Relaxed structures from a DFT study of these cases:
- Ta vacancy in Al3Ta (I4/mmm)
- Al vacancy in Al3Ta (I4/mmm)
- interstitial Al in Al3Ta (I4/mmm)
- Al on Ta's site in Al3Ta (I4/mmm)
- interstitial Ta in Al3Ta (I4/mmm)
- Ta on Al's site in Al3Ta (I4/mmm)

They can include metastable forms and reference structures, such as a clean host or a free molecule. Learned potentials proposed many of the starting structures, and made any amorphous part.

A periodic cell (Al191Ta64), relaxed in r2SCAN:
255
Lattice="0 0 -17.0105 15.3416 0 -8.5053 0 -15.3416 -8.5053" pbc="T T T"
Al 15.337 -13.429 -31.902
Ta 13.424 -13.422 -29.769
Al 7.673 -13.426 -27.643
Al 11.508 -13.429 -27.647
Al 15.34 -13.429 -27.647
Al 9.591 -11.508 -27.643
Al 13.424 -11.51 -27.643
Al 11.508 -9.589 -27.641
Al 15.34 -9.589 -27.641
Al 13.424 -7.668 -27.639
Al 15.337 -5.748 -27.635
Al 5.753 -13.426 -25.516
Al 9.591 -13.427 -25.516
Al 13.424 -13.426 -25.516
Ta 7.671 -11.507 -25.516
Ta 11.506 -11.508 -25.516
Al 9.59 -9.588 -25.516
Al 13.424 -9.588 -25.516
Ta 11.51 -7.674 -25.516
Ta 15.338 -7.674 -25.516
Al 13.424 -5.72 -25.516
Al 13.424 -3.805 -23.455
Al 11.537 -1.918 -23.455
Al 15.311 -1.918 -23.455
Al 13.424 -0.031 -23.455
Al 3.834 -13.427 -23.39
Al 7.673 -13.426 -23.389
Al 11.508 -13.429 -23.384
Al 15.34 -13.429 -23.384
Al 1.915 -11.508 -23.39
Al 5.753 -11.507 -23.39
Al 9.591 -11.508 -23.389
Al 13.424 -11.51 -23.388
Al 3.834 -9.589 -23.39
Al 7.672 -9.588 -23.39
Al 11.508 -9.589 -23.39
Al 15.34 -9.589 -23.39
Al 5.753 -7.67 -23.39
Al 9.591 -7.669 -23.39
Al 13.424 -7.668 -23.392
Al 7.672 -5.75 -23.39
Al 11.511 -5.748 -23.397
Al 15.337 -5.748 -23.397
Al 9.594 -3.83 -23.397
Ta 1.919 -13.423 -21.262
Ta 5.753 -13.424 -21.263
Ta 9.587 -13.423 -21.264
Ta 13.424 -13.422 -21.263
Al -0.001 -11.508 -21.268
Al 3.835 -11.507 -21.263
Al 7.671 -11.507 -21.263
Al 11.507 -11.508 -21.258
Ta 1.918 -9.589 -21.263
Ta 5.753 -9.589 -21.263
Ta 9.589 -9.589 -21.263
Ta 13.424 -9.589 -21.263
Al -0.001 -7.669 -21.258
Al 3.835 -7.67 -21.263
Al 7.671 -7.67 -21.263
Al 11.507 -7.669 -21.268
Ta 5.753 -5.753 -21.263
Ta 9.587 -5.754 -21.262
Ta 13.424 -5.755 -21.263
Al 3.834 -3.835 -21.258
Al 7.673 -3.835 -21.268
Al 11.511 -3.83 -21.304
Al 15.337 -3.83 -21.304
Ta 9.587 -1.918 -21.263
Ta 13.424 -1.918 -21.282
Al 11.511 -0.005 -21.304
Al 15.337 -0.005 -21.304
Al 3.833 -13.426 -19.137
Al 7.672 -13.427 -19.136
Al 11.511 -13.429 -19.129
Al 15.337 -13.429 -19.129
Al 1.916 -11.508 -19.137
Al 5.753 -11.507 -19.137
Al 9.591 -11.508 -19.136
Al 13.424 -11.509 -19.134
Al 3.834 -9.588 -19.137
Al 7.672 -9.589 -19.137
Al 11.508 -9.588 -19.136
Al 15.34 -9.588 -19.136
Al 1.915 -7.669 -19.136
Al 5.753 -7.67 -19.137
Al 9.591 -7.669 -19.137
Al 13.424 -7.667 -19.138
Al 3.834 -5.75 -19.136
Al 7.673 -5.751 -19.137
Al 11.508 -5.748 -19.142
Al 15.34 -5.748 -19.142
Al 1.913 -3.83 -19.129
Al 5.754 -3.834 -19.136
Al 9.593 -3.833 -19.142
Al 13.424 -3.833 -19.147
Al 3.832 -1.918 -19.134
Al 7.674 -1.918 -19.138
Al 11.509 -1.918 -19.147
Al 15.339 -1.918 -19.147
Al 5.754 -0.002 -19.136
Al 9.593 -0.002 -19.142
Al 13.424 -0.002 -19.147
Ta 11.477 -15.313 -17.011
Al 13.424 -13.457 -17.011
Al 1.915 -13.427 -17.011
Al 5.754 -13.426 -17.011
Al 9.591 -13.426 -17.011
Ta 0 -11.508 -17.011
Ta 3.835 -11.507 -17.011
Ta 7.67 -11.506 -17.011
Ta 11.51 -11.503 -17.011
Ta 15.338 -11.503 -17.011
Al 1.916 -9.588 -17.011
Al 5.753 -9.589 -17.011
Al 9.59 -9.589 -17.011
Al 13.424 -9.589 -17.011
Ta 3.836 -7.671 -17.011
Ta 7.671 -7.67 -17.011
Ta 11.506 -7.669 -17.011
Al 1.915 -5.751 -17.011
Al 5.753 -5.751 -17.011
Al 9.591 -5.75 -17.011
Al 13.424 -5.751 -17.011
Ta 0.029 -3.864 -17.011
Ta 3.839 -3.831 -17.011
Ta 7.673 -3.835 -17.011
Ta 11.508 -3.834 -17.011
Ta 15.34 -3.834 -17.011
Al 1.884 -1.918 -17.011
Al 5.753 -1.918 -17.011
Al 9.591 -1.918 -17.011
Al 13.424 -1.918 -17.011
Ta 3.839 -0.004 -17.011
Ta 7.673 0 -17.011
Ta 11.508 -0.002 -17.011
Ta 15.34 -0.002 -17.011
Al 3.833 -13.426 -14.884
Al 7.672 -13.427 -14.885
Al 11.511 -13.429 -14.892
Al 1.916 -11.508 -14.884
Al 5.753 -11.507 -14.884
Al 9.591 -11.508 -14.885
Al 13.424 -11.509 -14.887
Al 3.834 -9.588 -14.884
Al 7.672 -9.589 -14.884
Al 11.508 -9.588 -14.885
Al 15.34 -9.588 -14.885
Al 1.915 -7.669 -14.885
Al 5.753 -7.67 -14.884
Al 9.591 -7.669 -14.884
Al 13.424 -7.667 -14.883
Al 3.834 -5.75 -14.885
Al 7.673 -5.751 -14.884
Al 11.508 -5.748 -14.879
Al 15.34 -5.748 -14.879
Al 1.913 -3.83 -14.892
Al 5.754 -3.834 -14.885
Al 9.593 -3.833 -14.879
Al 13.424 -3.833 -14.874
Al 3.832 -1.918 -14.887
Al 7.674 -1.918 -14.883
Al 11.509 -1.918 -14.874
Al 15.339 -1.918 -14.874
Al 1.913 -0.005 -14.892
Al 5.754 -0.002 -14.885
Al 9.593 -0.002 -14.879
Al 13.424 -0.002 -14.874
Ta 1.919 -13.423 -12.759
Ta 5.753 -13.424 -12.758
Ta 9.587 -13.423 -12.757
Al -0.001 -11.508 -12.753
Al 3.835 -11.507 -12.758
Al 7.671 -11.507 -12.758
Al 11.507 -11.508 -12.763
Ta 1.918 -9.589 -12.758
Ta 5.753 -9.589 -12.758
Ta 9.589 -9.589 -12.758
Ta 13.424 -9.589 -12.758
Al -0.001 -7.669 -12.763
Al 3.835 -7.67 -12.758
Al 7.671 -7.67 -12.758
Al 11.507 -7.669 -12.753
Ta 1.919 -5.754 -12.757
Ta 5.753 -5.753 -12.758
Ta 9.587 -5.754 -12.759
Ta 13.424 -5.755 -12.758
Al 3.834 -3.835 -12.763
Al 7.673 -3.835 -12.753
Ta 1.919 -1.918 -12.758
Ta 5.753 -1.918 -12.758
Ta 9.587 -1.918 -12.758
Al 3.834 -0.001 -12.763
Al 7.673 -0.001 -12.753
Al 11.511 -3.83 -12.717
Al 15.337 -3.83 -12.717
Ta 13.424 -1.918 -12.739
Al 11.511 -0.005 -12.717
Al 15.337 -0.005 -12.717
Al 3.834 -13.427 -10.631
Al 1.915 -11.508 -10.631
Al 5.753 -11.507 -10.631
Al 3.834 -9.589 -10.631
Al 7.672 -9.588 -10.631
Al 1.916 -7.669 -10.632
Al 5.753 -7.67 -10.631
Al 9.591 -7.669 -10.631
Al 3.833 -5.751 -10.632
Al 7.672 -5.75 -10.631
Al 11.511 -5.748 -10.624
Al 1.913 -3.833 -10.637
Al 5.753 -3.834 -10.631
Al 9.594 -3.83 -10.624
Al 13.424 -3.805 -10.566
Al 3.832 -1.918 -10.633
Al 7.674 -1.918 -10.629
Al 11.537 -1.918 -10.566
Al 15.311 -1.918 -10.566
Al 1.913 -0.002 -10.637
Al 5.753 -0.002 -10.631
Al 9.594 -0.005 -10.624
Al 13.424 -0.031 -10.566
Ta 0.029 -15.313 -8.505
Al 1.915 -13.426 -8.505
Ta 3.836 -11.506 -8.505
Al 1.916 -9.589 -8.505
Al 5.753 -9.589 -8.505
Ta 0 -7.669 -8.505
Ta 3.835 -7.67 -8.505
Ta 7.67 -7.671 -8.505
Al 1.915 -5.75 -8.505
Al 5.754 -5.751 -8.505
Al 9.591 -5.751 -8.505
Ta 11.477 -3.864 -8.505
Ta 3.834 -3.835 -8.505
Ta 7.667 -3.831 -8.505
Al 1.915 -1.918 -8.505
Al 5.753 -1.918 -8.505
Al 9.622 -1.918 -8.505
Ta 3.834 0 -8.505
Ta 7.667 -0.004 -8.505
Al 1.916 -7.669 -6.378
Al 3.833 -5.751 -6.378
Al 1.913 -3.833 -6.374
Al 5.753 -3.834 -6.38
Al 3.832 -1.918 -6.378
Al 7.674 -1.918 -6.382
Al 1.913 -0.002 -6.374
Al 5.753 -0.002 -6.38
Al 9.594 -0.005 -6.386
Ta 1.919 -5.754 -4.254
Ta 1.919 -1.918 -4.252
Ta 5.753 -1.918 -4.253
Al 7.673 -0.001 -4.258
Al 3.834 -0.001 -4.247
Al 1.913 -0.005 -2.119

A periodic cell (Al191Ta64), relaxed in r2SCAN:
255
Lattice="0 0 -17.0105 15.3416 0 -8.5053 0 -15.3416 -8.5053" pbc="T T T"
Ta 13.421 -13.419 -29.763
Al 7.668 -13.426 -27.642
Al 11.507 -13.424 -27.642
Al 9.589 -11.506 -27.642
Al 13.424 -11.506 -27.642
Al 11.508 -9.586 -27.642
Al 13.429 -7.664 -27.644
Ta 0 -15.298 -25.465
Ta 11.502 -15.339 -25.521
Al 5.744 -13.43 -25.522
Al 9.586 -13.424 -25.515
Al 13.425 -13.425 -25.51
Ta 7.668 -11.507 -25.516
Ta 11.505 -11.506 -25.516
Al 9.589 -9.588 -25.517
Al 13.424 -9.588 -25.516
Ta 11.508 -7.671 -25.516
Al 13.422 -5.752 -25.527
Ta 11.514 -3.826 -25.511
Al 0 -13.425 -23.388
Al 3.831 -13.427 -23.391
Al 7.668 -13.426 -23.39
Al 11.509 -13.428 -23.388
Al 1.917 -11.506 -23.39
Al 5.75 -11.507 -23.39
Al 9.59 -11.509 -23.389
Al 13.428 -11.513 -23.389
Al 3.833 -9.586 -23.389
Al 7.671 -9.589 -23.389
Al 11.509 -9.591 -23.389
Al 5.752 -7.668 -23.389
Al 9.591 -7.67 -23.39
Al 13.425 -7.671 -23.39
Al 7.674 -5.751 -23.39
Al 11.511 -5.75 -23.391
Al 9.595 -3.831 -23.39
Al 13.431 -3.831 -23.392
Al 11.521 -1.918 -23.396
Al 13.431 -0.004 -23.392
Al 11.507 -15.34 -21.252
Ta 1.921 -13.419 -21.258
Ta 5.754 -13.423 -21.263
Ta 9.588 -13.425 -21.263
Ta 13.433 -13.432 -21.268
Al 0 -11.505 -21.266
Al 3.835 -11.504 -21.263
Al 7.671 -11.507 -21.262
Al 11.512 -11.516 -21.257
Ta 1.917 -9.586 -21.264
Ta 5.752 -9.586 -21.263
Ta 9.59 -9.591 -21.263
Ta 13.424 -9.591 -21.264
Al 3.83 -7.661 -21.257
Al 7.67 -7.67 -21.262
Al 11.506 -7.673 -21.263
Ta 5.754 -5.752 -21.263
Ta 9.588 -5.754 -21.263
Ta 13.421 -5.758 -21.258
Al 3.834 -3.837 -21.252
Al 7.671 -3.835 -21.263
Al 11.507 -3.834 -21.269
Ta 5.757 -1.918 -21.262
Ta 9.586 -1.918 -21.261
Ta 13.422 -1.918 -21.255
Al 11.507 -0.001 -21.269
Al 11.545 -13.462 -19.137
Al 0 -13.425 -19.137
Al 3.835 -13.424 -19.137
Al 7.674 -13.426 -19.137
Al 1.917 -11.506 -19.137
Al 5.753 -11.506 -19.137
Al 9.6 -11.518 -19.137
Al 13.429 -11.513 -19.139
Al 0 -9.587 -19.138
Al 3.833 -9.586 -19.137
Al 7.671 -9.589 -19.137
Al 11.508 -9.591 -19.137
Al 1.913 -7.664 -19.139
Al 5.741 -7.659 -19.137
Al 9.589 -7.671 -19.137
Al 13.424 -7.671 -19.137
Al 7.668 -5.751 -19.137
Al 11.507 -5.753 -19.137
Al 0 -5.728 -19.134
Al 3.797 -5.715 -19.137
Al 5.747 -3.831 -19.134
Al 9.589 -3.835 -19.136
Al 13.424 -3.835 -19.137
Al 1.813 -3.731 -19.137
Al 3.81 -1.918 -19.139
Al 7.669 -1.918 -19.136
Al 11.507 -1.918 -19.137
Al 5.747 -0.005 -19.134
Al 9.589 0 -19.136
Al 13.424 0 -19.137
Al 1.849 -1.918 -17.081
Ta 0 -15.34 -17.019
Ta 3.84 -15.339 -17.016
Al 1.916 -13.425 -17.004
Al 5.755 -13.424 -17.01
Al 9.598 -13.43 -17.016
Al 13.422 -13.425 -17.021
Ta 0 -11.504 -17.013
Ta 3.836 -11.506 -17.01
Ta 7.673 -11.507 -17.011
Ta 11.508 -11.506 -17.011
Al 1.917 -9.588 -17.011
Al 5.753 -9.588 -17.012
Al 9.589 -9.589 -17.012
Al 13.424 -9.589 -17.011
Ta 0 -7.675 -17.011
Ta 3.834 -7.671 -17.011
Ta 7.668 -7.67 -17.011
Ta 11.505 -7.671 -17.01
Al 1.92 -5.752 -17.021
Al 9.586 -5.753 -17.01
Al 13.425 -5.752 -17.004
Al 5.744 -5.747 -17.016
Ta 0 -3.879 -16.96
Ta 3.827 -3.826 -17.005
Ta 7.668 -3.835 -17.01
Ta 11.502 -3.838 -17.016
Al 5.745 -1.918 -17.014
Al 9.588 -1.918 -17.007
Al 13.424 -1.918 -17.004
Ta 3.827 -0.01 -17.005
Ta 7.668 0 -17.01
Al 0 -13.438 -14.878
Al 3.832 -13.428 -14.883
Al 7.674 -13.426 -14.885
Al 11.511 -13.427 -14.885
Al 1.913 -11.513 -14.883
Al 5.752 -11.509 -14.883
Al 9.591 -11.507 -14.885
Al 13.425 -11.506 -14.885
Al 0 -9.591 -14.884
Al 3.833 -9.591 -14.884
Al 7.671 -9.589 -14.884
Al 11.509 -9.586 -14.884
Al 1.917 -7.671 -14.885
Al 5.75 -7.67 -14.885
Al 9.59 -7.668 -14.883
Al 13.428 -7.664 -14.883
Al 0 -5.752 -14.883
Al 3.831 -5.75 -14.885
Al 7.668 -5.751 -14.885
Al 11.509 -5.749 -14.883
Al 1.91 -3.831 -14.887
Al 5.747 -3.831 -14.885
Al 9.589 -3.834 -14.884
Al 13.428 -3.828 -14.882
Al 0 -1.918 -14.891
Al 3.821 -1.918 -14.89
Al 7.669 -1.918 -14.884
Al 11.507 -1.918 -14.886
Al 1.91 -0.004 -14.887
Al 5.747 -0.004 -14.885
Al 9.589 -0.001 -14.884
Al 13.428 -0.008 -14.882
Ta 1.908 -13.432 -12.763
Ta 5.754 -13.425 -12.757
Ta 9.588 -13.423 -12.758
Al 0 -11.514 -12.755
Al 3.83 -11.516 -12.752
Al 7.67 -11.507 -12.756
Al 11.506 -11.504 -12.758
Ta 1.917 -9.591 -12.758
Ta 5.752 -9.591 -12.758
Ta 9.59 -9.586 -12.758
Ta 13.424 -9.586 -12.758
Al 0 -7.672 -12.761
Al 3.835 -7.673 -12.758
Al 7.671 -7.67 -12.756
Al 11.512 -7.661 -12.752
Ta 1.921 -5.758 -12.753
Ta 5.754 -5.754 -12.758
Ta 9.588 -5.752 -12.757
Ta 13.433 -5.745 -12.763
Al 0 -3.835 -12.764
Al 3.834 -3.834 -12.764
Al 7.671 -3.835 -12.757
Ta 5.755 -1.918 -12.756
Ta 9.585 -1.918 -12.757
Ta 13.38 -1.918 -12.809
Al 0 0 -12.764
Al 3.834 -0.001 -12.764
Al 7.671 -0.001 -12.757
Al 3.834 -15.34 -12.747
Al 11.507 -3.837 -12.747
Ta 1.92 -1.918 -12.749
Al 3.797 -13.462 -10.632
Al 0 -13.449 -10.629
Al 1.913 -11.513 -10.634
Al 5.741 -11.518 -10.632
Al 0 -9.59 -10.632
Al 3.833 -9.591 -10.632
Al 7.671 -9.589 -10.632
Al 1.917 -7.671 -10.632
Al 5.753 -7.671 -10.632
Al 9.6 -7.659 -10.632
Al 0 -5.752 -10.631
Al 3.835 -5.753 -10.632
Al 7.674 -5.751 -10.631
Al 11.545 -5.715 -10.632
Al 1.918 -3.835 -10.632
Al 5.753 -3.835 -10.631
Al 9.595 -3.831 -10.629
Al 13.529 -3.731 -10.632
Al 0 -1.918 -10.632
Al 3.835 -1.918 -10.632
Al 7.673 -1.918 -10.631
Al 11.532 -1.918 -10.634
Al 13.529 -0.105 -10.632
Al 1.918 0 -10.632
Al 5.753 0 -10.631
Al 9.595 -0.005 -10.629
Al 13.493 -1.918 -8.576
Al 1.92 -13.425 -8.516
Ta 0 -11.502 -8.506
Ta 3.834 -11.506 -8.506
Al 1.917 -9.589 -8.506
Al 5.753 -9.589 -8.507
Ta 0 -7.673 -8.508
Ta 3.836 -7.671 -8.505
Ta 7.673 -7.67 -8.506
Al 1.916 -5.752 -8.499
Al 5.755 -5.753 -8.505
Al 9.598 -5.747 -8.511
Ta 0 -3.837 -8.514
Ta 3.84 -3.838 -8.51
Ta 7.674 -3.835 -8.505
Al 1.917 -1.918 -8.499
Al 5.754 -1.918 -8.502
Al 9.597 -1.918 -8.508
Ta 7.674 0 -8.505
Ta 11.514 -0.01 -8.5
Al 0 -9.586 -6.379
Al 1.913 -7.664 -6.378
Al 0 -5.739 -6.373
Al 3.832 -5.749 -6.378
Al 1.913 -3.828 -6.377
Al 5.753 -3.834 -6.379
Al 0 -1.918 -6.372
Al 3.834 -1.918 -6.38
Al 7.673 -1.918 -6.379
Al 1.913 -0.008 -6.377
Al 5.753 -0.001 -6.379
Al 9.595 -0.004 -6.38
Ta 1.908 -5.745 -4.258
Ta 1.962 -1.918 -4.303
Al 7.671 -0.001 -4.252
Al 0 -7.663 -4.249
Al 0 -3.766 -4.182
Al 0 -0.069 -4.182
Al 1.813 -0.105 -2.126

A periodic cell (Al191Ta65), relaxed in r2SCAN:
256
Lattice="0 0 -17.0105 15.3416 0 -8.5053 0 -15.3416 -8.5053" pbc="T T T"
Al 13.424 -15.311 -31.92
Al 11.503 -15.339 -29.781
Ta 13.424 -13.428 -29.776
Al 7.672 -13.424 -27.642
Al 11.506 -13.425 -27.643
Al 9.588 -11.507 -27.642
Al 13.424 -11.508 -27.642
Al 11.506 -9.591 -27.641
Al 13.424 -7.676 -27.64
Ta 3.843 -15.34 -25.516
Al 5.757 -13.423 -25.516
Al 9.59 -13.425 -25.516
Al 13.424 -13.427 -25.516
Ta 7.671 -11.507 -25.516
Ta 11.507 -11.51 -25.516
Al 9.588 -9.592 -25.516
Al 13.424 -9.592 -25.516
Ta 11.504 -7.679 -25.516
Al 13.424 -5.76 -25.516
Al 1.932 -15.328 -23.389
Al 0.014 -13.409 -23.389
Al 3.843 -13.417 -23.387
Al 7.672 -13.424 -23.39
Al 11.506 -13.425 -23.388
Al 1.925 -11.498 -23.387
Al 5.755 -11.504 -23.389
Al 9.588 -11.507 -23.39
Al 13.424 -11.508 -23.39
Al 3.838 -9.586 -23.389
Al 7.669 -9.591 -23.389
Al 11.506 -9.591 -23.39
Al 5.751 -7.673 -23.389
Al 9.582 -7.679 -23.387
Al 13.424 -7.676 -23.392
Al 7.663 -5.76 -23.387
Al 11.492 -5.768 -23.389
Al 13.424 -3.866 -23.415
Al 9.574 -3.849 -23.389
Al 11.476 -1.918 -23.415
Al 0.003 -15.339 -21.276
Al 11.503 -15.339 -21.25
Ta 1.922 -13.419 -21.257
Ta 5.753 -13.423 -21.263
Ta 9.584 -13.419 -21.269
Ta 13.424 -13.428 -21.255
Al 0.001 -11.506 -21.265
Al 3.838 -11.504 -21.261
Al 7.669 -11.504 -21.265
Al 11.506 -11.506 -21.261
Ta 1.919 -9.589 -21.263
Ta 5.753 -9.589 -21.263
Ta 9.588 -9.589 -21.263
Ta 13.424 -9.589 -21.263
Al 0.001 -7.672 -21.261
Al 3.838 -7.673 -21.265
Al 7.669 -7.673 -21.261
Al 11.506 -7.672 -21.265
Ta 5.753 -5.754 -21.263
Ta 9.584 -5.758 -21.257
Ta 13.424 -5.749 -21.271
Al 3.836 -3.836 -21.261
Al 7.67 -3.836 -21.265
Al 11.503 -3.838 -21.276
Ta 9.592 -1.918 -21.271
Ta 13.424 -1.918 -21.3
Al 9.574 -15.328 -19.137
Al 13.424 -15.311 -19.111
Al 0 -13.425 -19.138
Al 3.834 -13.424 -19.137
Al 7.663 -13.417 -19.139
Al 11.492 -13.409 -19.137
Al 1.918 -11.507 -19.137
Al 5.751 -11.504 -19.137
Al 9.582 -11.498 -19.139
Al 13.424 -11.501 -19.134
Al 0.001 -9.591 -19.136
Al 3.838 -9.591 -19.137
Al 7.669 -9.586 -19.137
Al 11.506 -9.586 -19.136
Al 1.925 -7.679 -19.139
Al 5.755 -7.673 -19.137
Al 9.588 -7.67 -19.137
Al 13.424 -7.669 -19.137
Al 0.014 -5.768 -19.137
Al 3.843 -5.76 -19.139
Al 7.672 -5.753 -19.137
Al 11.506 -5.752 -19.138
Al 1.932 -3.849 -19.137
Al 5.755 -3.836 -19.136
Al 9.59 -3.835 -19.138
Al 13.424 -3.833 -19.146
Al 3.841 -1.918 -19.134
Al 7.672 -1.918 -19.137
Al 11.509 -1.918 -19.146
Al 15.339 -1.918 -19.146
Al 5.755 0.001 -19.136
Al 9.59 0 -19.138
Al 13.424 -0.003 -19.146
Ta 7.663 -15.34 -17.011
Ta 11.454 -15.289 -17.011
Al 1.916 -13.425 -17.011
Al 5.749 -13.423 -17.011
Al 9.564 -13.399 -17.011
Al 13.424 -13.417 -17.011
Ta -0.001 -11.51 -17.011
Ta 3.835 -11.507 -17.011
Ta 7.662 -11.498 -17.011
Ta 11.504 -11.498 -17.011
Al 1.919 -9.592 -17.011
Al 5.753 -9.589 -17.011
Al 9.588 -9.585 -17.011
Al 13.424 -9.585 -17.011
Ta 0.002 -7.679 -17.011
Ta 3.844 -7.679 -17.011
Ta 7.671 -7.67 -17.011
Ta 11.507 -7.667 -17.011
Al 1.943 -5.778 -17.011
Al 5.757 -5.754 -17.011
Al 9.59 -5.752 -17.011
Al 13.424 -5.75 -17.011
Ta 0.052 -3.888 -17.011
Ta 3.843 -3.837 -17.011
Ta 7.674 -3.834 -17.011
Ta 11.509 -3.832 -17.011
Ta 15.339 -3.832 -17.011
Al 1.924 -1.918 -17.011
Al 5.757 -1.918 -17.011
Al 9.592 -1.918 -17.011
Al 13.424 -1.918 -17.011
Ta 7.674 -0.001 -17.011
Ta 11.509 -0.003 -17.011
Ta 15.339 -0.003 -17.011
Al 9.574 -15.328 -14.884
Al 0 -13.425 -14.883
Al 3.834 -13.424 -14.884
Al 7.663 -13.417 -14.882
Al 11.492 -13.409 -14.884
Al 1.918 -11.507 -14.884
Al 5.751 -11.504 -14.884
Al 9.582 -11.498 -14.882
Al 13.424 -11.501 -14.887
Al 0.001 -9.591 -14.885
Al 3.838 -9.591 -14.884
Al 7.669 -9.586 -14.884
Al 11.506 -9.586 -14.885
Al 1.925 -7.679 -14.882
Al 5.755 -7.673 -14.884
Al 9.588 -7.67 -14.884
Al 13.424 -7.669 -14.884
Al 0.014 -5.768 -14.884
Al 3.843 -5.76 -14.882
Al 7.672 -5.753 -14.884
Al 11.506 -5.752 -14.883
Al 1.932 -3.849 -14.884
Al 5.755 -3.836 -14.885
Al 9.59 -3.835 -14.883
Al 13.424 -3.833 -14.875
Al 0.031 -1.918 -14.91
Al 3.841 -1.918 -14.887
Al 7.672 -1.918 -14.884
Al 11.509 -1.918 -14.875
Al 15.339 -1.918 -14.875
Al 5.755 0.001 -14.885
Al 9.59 0 -14.883
Al 13.424 -0.003 -14.875
Ta 1.922 -13.419 -12.764
Ta 5.753 -13.423 -12.758
Ta 9.584 -13.419 -12.752
Al 0.001 -11.506 -12.756
Al 3.838 -11.504 -12.76
Al 7.669 -11.504 -12.756
Al 11.506 -11.506 -12.76
Ta 1.919 -9.589 -12.758
Ta 5.753 -9.589 -12.758
Ta 9.588 -9.589 -12.758
Ta 13.424 -9.589 -12.758
Al 0.001 -7.672 -12.76
Al 3.838 -7.673 -12.756
Al 7.669 -7.673 -12.76
Al 11.506 -7.672 -12.756
Ta 1.922 -5.758 -12.752
Ta 5.753 -5.754 -12.758
Ta 9.584 -5.758 -12.764
Al 0.003 -3.838 -12.771
Al 3.836 -3.836 -12.76
Al 7.67 -3.836 -12.756
Ta 1.914 -1.918 -12.766
Ta 5.753 -1.918 -12.758
Al 3.836 0.001 -12.76
Al 7.67 0.001 -12.756
Al 0.003 -15.339 -12.745
Ta 13.424 -5.749 -12.75
Al 11.503 -3.838 -12.745
Ta 9.592 -1.918 -12.75
Ta 13.424 -1.918 -12.721
Al 1.932 -15.328 -10.632
Al 0.014 -13.409 -10.632
Al 3.843 -13.417 -10.634
Al 1.925 -11.498 -10.634
Al 5.755 -11.504 -10.632
Al 0.001 -9.586 -10.631
Al 3.838 -9.586 -10.632
Al 7.669 -9.591 -10.632
Al 1.918 -7.67 -10.631
Al 5.751 -7.673 -10.632
Al 9.582 -7.679 -10.634
Al 0 -5.752 -10.633
Al 3.834 -5.753 -10.631
Al 7.663 -5.76 -10.634
Al 11.492 -5.768 -10.632
Al 13.424 -3.866 -10.606
Al 1.917 -3.835 -10.633
Al 5.751 -3.836 -10.631
Al 9.574 -3.849 -10.632
Al 3.834 -1.918 -10.631
Al 7.666 -1.918 -10.629
Al 11.476 -1.918 -10.606
Al 1.917 0 -10.633
Al 5.751 0.001 -10.631
Ta 0.052 -15.289 -8.505
Al 1.943 -13.399 -8.505
Ta 0.002 -11.498 -8.505
Ta 3.844 -11.498 -8.505
Al 1.919 -9.585 -8.505
Al 5.753 -9.589 -8.505
Ta -0.001 -7.667 -8.505
Ta 3.835 -7.67 -8.505
Ta 7.662 -7.679 -8.505
Al 1.916 -5.752 -8.505
Al 5.749 -5.754 -8.505
Al 9.564 -5.778 -8.505
Ta 11.454 -3.888 -8.505
Ta 3.832 -3.834 -8.505
Ta 7.663 -3.837 -8.505
Al 1.915 -1.918 -8.505
Al 5.749 -1.918 -8.505
Al 9.582 -1.918 -8.505
Ta 13.424 -1.918 -8.505
Ta 3.832 -0.001 -8.505
Al 0.001 -9.586 -6.38
Al 1.918 -7.67 -6.379
Al 0 -5.752 -6.378
Al 3.834 -5.753 -6.379
Al 1.917 -3.835 -6.378
Al 5.751 -3.836 -6.38
Al 3.834 -1.918 -6.379
Al 7.666 -1.918 -6.381
Al 1.917 0 -6.378
Al 5.751 0.001 -6.38
Ta 1.922 -5.758 -4.258
Ta 5.753 -1.918 -4.253
Al 3.836 0.001 -4.251
Al 7.67 0.001 -4.254
Al 0.003 -3.838 -4.24
Ta 1.914 -1.918 -4.245
Al 0.031 -1.918 -2.101
